Relaxed structures: Im-3m Na(110) on C2/m NbAs2(20-1)

11 cells of Na(110) on 6 of NbAs2(20-1), with [1-12] along [010]; the film is strained by +3.3% and −0.3% in the plane and −0.9% along its normal. The learned potential PET-MAD placed the film on the substrate, for up to three pairs of terminations. DFT then relaxed up to 6 Å on each side of the interface, with the rest of the substrate held and the rest of the film rigid, and the same atoms of each slab alone.

The interface (As72Na44Nb36), relaxed in r2SCAN+rVV10:
152
Lattice="-10.2135 0 0 -3.4045 -13.7172 0 0 0 36" pbc="T T F"
As -10.211 -7.531 6.512
As -6.806 -7.531 6.512
As -3.401 -7.531 6.512
As -8.508 -0.672 6.512
As -5.104 -0.672 6.512
As -1.699 -0.672 6.512
As -10.209 -11.342 6.709
As -6.805 -11.342 6.709
As -3.4 -11.342 6.709
As -8.507 -4.484 6.709
As -5.103 -4.484 6.709
As -1.698 -4.484 6.709
Nb -11.916 -9.426 7.308
Nb -8.511 -9.426 7.308
Nb -5.107 -9.426 7.308
Nb -10.213 -2.567 7.308
Nb -6.809 -2.567 7.308
Nb -3.404 -2.567 7.308
Nb -10.213 -13.441 8.397
Nb -6.808 -13.441 8.397
Nb -3.404 -13.441 8.397
Nb -8.51 -6.582 8.397
Nb -5.106 -6.582 8.397
Nb -1.701 -6.582 8.397
As -11.916 -11.474 8.969
As -8.511 -11.474 8.969
As -5.107 -11.474 8.969
As -10.214 -4.616 8.969
As -6.809 -4.616 8.969
As -3.405 -4.616 8.969
As -10.211 -8.582 9.219
As -6.807 -8.582 9.219
As -3.402 -8.582 9.219
As -8.509 -1.724 9.219
As -5.105 -1.724 9.219
As -1.7 -1.724 9.219
As -11.916 -6.867 11.1
As -8.511 -6.867 11.1
As -5.107 -6.867 11.1
As -10.213 -0.009 11.1
As -6.809 -0.009 11.1
As -3.405 -0.009 11.1
As -11.916 -10.802 11.323
As -8.511 -10.802 11.323
As -5.107 -10.802 11.323
As -10.213 -3.943 11.323
As -6.809 -3.943 11.323
As -3.405 -3.943 11.323
Nb -10.213 -8.842 11.922
Nb -6.809 -8.842 11.922
Nb -3.405 -8.842 11.922
Nb -8.511 -1.983 11.922
Nb -5.107 -1.983 11.922
Nb -1.702 -1.983 11.922
Nb -11.916 -12.871 13.022
Nb -8.511 -12.871 13.022
Nb -5.107 -12.871 13.022
Nb -10.213 -6.012 13.022
Nb -6.809 -6.012 13.022
Nb -3.405 -6.012 13.022
As -10.213 -10.911 13.621
As -6.809 -10.911 13.621
As -3.405 -10.911 13.621
As -8.511 -4.052 13.621
As -5.107 -4.052 13.621
As -1.702 -4.052 13.621
As -11.917 -7.978 13.851
As -8.512 -7.978 13.854
As -5.107 -7.978 13.854
As -10.215 -1.115 13.854
As -6.809 -1.115 13.856
As -3.406 -1.114 13.856
As -11.913 -13.163 15.715
As -8.51 -13.158 15.72
As -5.106 -13.16 15.72
As -10.209 -6.317 15.703
As -6.806 -6.32 15.706
As -3.406 -6.319 15.704
As -10.22 -10.209 15.963
As -6.813 -10.21 15.962
As -3.405 -10.209 15.962
As -8.513 -3.34 15.959
As -5.112 -3.342 15.963
As -1.706 -3.343 15.961
Nb -11.914 -8.276 16.592
Nb -8.509 -8.281 16.607
Nb -5.106 -8.284 16.61
Nb -10.21 -1.408 16.596
Nb -6.811 -1.407 16.602
Nb -3.405 -1.407 16.606
Nb -10.222 -12.284 17.605
Nb -6.807 -12.282 17.611
Nb -3.397 -12.284 17.602
Nb -8.508 -5.436 17.569
Nb -5.105 -5.436 17.574
Nb -1.702 -5.439 17.571
As -10.21 -3.6 18.348
As -5.099 -10.453 18.448
As -11.911 -10.443 18.388
As -8.505 -10.441 18.434
As -6.808 -3.591 18.363
As -3.401 -3.607 18.369
As -10.219 -7.29 18.503
As -6.812 -7.28 18.512
As -3.406 -7.302 18.502
As -1.702 -0.456 18.514
As -8.518 -0.428 18.516
As -5.106 -0.444 18.521
Na -10.245 -9.276 20.513
Na -3.359 -9.299 20.535
Na -10.186 -1.773 20.52
Na -6.831 -1.695 20.536
Na -6.782 -9.216 20.565
Na -3.415 -1.791 20.562
Na -10.03 -5.402 20.726
Na -6.623 -5.342 20.747
Na -4.869 -12.354 20.75
Na -8.597 -12.267 20.75
Na -3.228 -5.482 20.751
Na -11.879 -12.344 23.25
Na -5.021 -7.302 23.681
Na -5.016 -3.637 23.709
Na -8.448 -2.595 23.749
Na -8.53 -10.01 23.808
Na -11.851 -8.415 23.763
Na -8.451 -6.341 23.815
Na -1.582 -4.657 23.835
Na -1.603 -0.966 23.802
Na -5.096 -10.937 23.868
Na -5.053 -0.011 23.865
Na -13.538 -13.618 26.627
Na -6.729 -12.371 26.627
Na -10.134 -11.124 26.627
Na -3.325 -9.877 26.627
Na -6.729 -8.63 26.627
Na -10.134 -7.383 26.627
Na -3.325 -6.136 26.627
Na -6.729 -4.889 26.627
Na -10.134 -3.642 26.627
Na -3.325 -2.395 26.627
Na -6.729 -1.148 26.627
Na -8.431 -13.614 29.556
Na -11.836 -12.367 29.556
Na -5.027 -11.12 29.556
Na -8.431 -9.873 29.556
Na -11.836 -8.626 29.556
Na -5.027 -7.379 29.556
Na -8.431 -6.132 29.556
Na -1.622 -4.885 29.556
Na -5.027 -3.638 29.556
Na -8.431 -2.391 29.556
Na -1.622 -1.144 29.556

The strained slab of Im-3m Na(110) alone (Na44), relaxed in r2SCAN+rVV10:
44
Lattice="-10.2135 0 0 -3.4045 -13.7172 0 0 0 22.4" pbc="T T F"
Na -13.549 -13.62 6.84
Na -6.744 -12.378 6.829
Na -10.142 -11.123 6.83
Na -3.333 -9.875 6.843
Na -6.732 -8.635 6.822
Na -10.143 -7.38 6.843
Na -3.34 -6.134 6.827
Na -6.738 -4.89 6.823
Na -10.141 -3.643 6.83
Na -3.332 -2.401 6.84
Na -6.738 -1.146 6.824
Na -8.437 -13.632 9.715
Na -11.838 -12.367 9.718
Na -5.036 -11.137 9.714
Na -8.434 -9.88 9.713
Na -11.84 -8.626 9.725
Na -5.033 -7.39 9.709
Na -8.435 -6.137 9.715
Na -1.636 -4.891 9.712
Na -5.049 -3.65 9.715
Na -8.442 -2.389 9.71
Na -1.633 -1.154 9.722
Na -13.539 -13.627 12.648
Na -6.73 -12.38 12.648
Na -10.135 -11.132 12.648
Na -3.326 -9.885 12.648
Na -6.73 -8.638 12.648
Na -10.135 -7.391 12.648
Na -3.326 -6.144 12.648
Na -6.73 -4.897 12.648
Na -10.135 -3.65 12.648
Na -3.326 -2.403 12.648
Na -6.73 -1.156 12.648
Na -8.432 -13.622 15.578
Na -11.837 -12.375 15.578
Na -5.028 -11.128 15.578
Na -8.432 -9.881 15.578
Na -11.837 -8.634 15.578
Na -5.028 -7.387 15.578
Na -8.432 -6.14 15.578
Na -1.623 -4.893 15.578
Na -5.028 -3.646 15.578
Na -8.432 -2.399 15.578
Na -1.623 -1.152 15.578
